Relaxed point defects in Ta4Nb2C5 (C2/m)

Each is one defect in a periodic cell, named by the atoms that it adds and removes. Nearby atoms may have rearranged, and its site needn't be the most stable one. Unless it was free, the lattice is the bulk crystal's, which may come from another functional.

One interstitial O atom (C30Nb12OTa24), relaxed in LDA with the lattice free:
67
Lattice="0 9.3389 0 6.3101 -4.6695 5.0904 3.5885 0 -10.1768" pbc="T T T"
Ta 4.434 1.657 -8.974
Nb 4.555 4.669 -8.991
Ta 4.434 7.68 -8.974
O 5.395 -0.001 -7.665
C 2.701 1.556 -7.659
C 5.395 3.101 -7.665
C 5.395 6.236 -7.665
C 2.701 7.781 -7.659
Ta 6.356 -1.659 -6.356
Ta 6.356 1.657 -6.356
Ta 3.637 3.052 -6.375
Ta 3.637 6.285 -6.375
Nb 3.475 -0.001 -6.308
Nb 6.236 4.669 -6.339
C 7.208 -3.109 -5.106
C 7.19 -0.001 -5.132
C 4.504 1.575 -5.123
C 7.208 3.107 -5.106
C 4.512 4.669 -5.11
C 4.504 7.762 -5.123
Ta 8.071 -1.618 -3.862
Nb 5.48 -0.001 -3.897
Ta 2.659 1.626 -3.86
Ta 8.071 1.617 -3.862
Ta 5.365 3.048 -3.856
Nb 2.777 4.669 -3.899
Nb 8.165 4.669 -3.904
Ta 5.365 6.289 -3.856
Ta 2.659 7.712 -3.86
C 6.307 -1.561 -2.574
C 6.307 1.559 -2.574
C 3.601 3.11 -2.577
C 3.601 6.227 -2.577
Ta 7.24 -3.046 -1.285
Ta 4.543 -1.627 -1.293
Nb 1.722 -0.001 -1.256
Nb 7.127 -0.001 -1.252
Ta 4.543 1.626 -1.293
Ta 1.837 3.048 -1.298
Ta 7.24 3.044 -1.285
Nb 4.425 4.669 -1.254
Ta 1.837 6.289 -1.298
C 5.404 -3.093 -0.035
C 8.108 -1.579 -0.028
C 0.012 -0.001 -0.022
C 5.42 -0.001 -0.047
C 2.698 1.575 -0.031
C 8.108 1.577 -0.028
C 5.404 3.091 -0.035
C 2.69 4.669 -0.044
C 8.092 4.669 -0.017
C 2.698 7.762 -0.031
Ta 6.272 -1.626 1.222
Nb 3.727 -0.001 1.155
Ta 6.272 1.624 1.222
Ta 3.564 3.052 1.221
Nb 6.385 4.669 1.189
Ta 3.564 6.285 1.221
C 7.205 -3.11 2.511
C 4.501 -1.558 2.505
C 4.501 1.556 2.505
C 7.205 3.108 2.511
Ta 5.442 -3.053 3.799
Nb 5.347 -0.001 3.841
Ta 5.442 3.051 3.799
C 6.304 -1.562 5.043
C 6.304 1.56 5.043
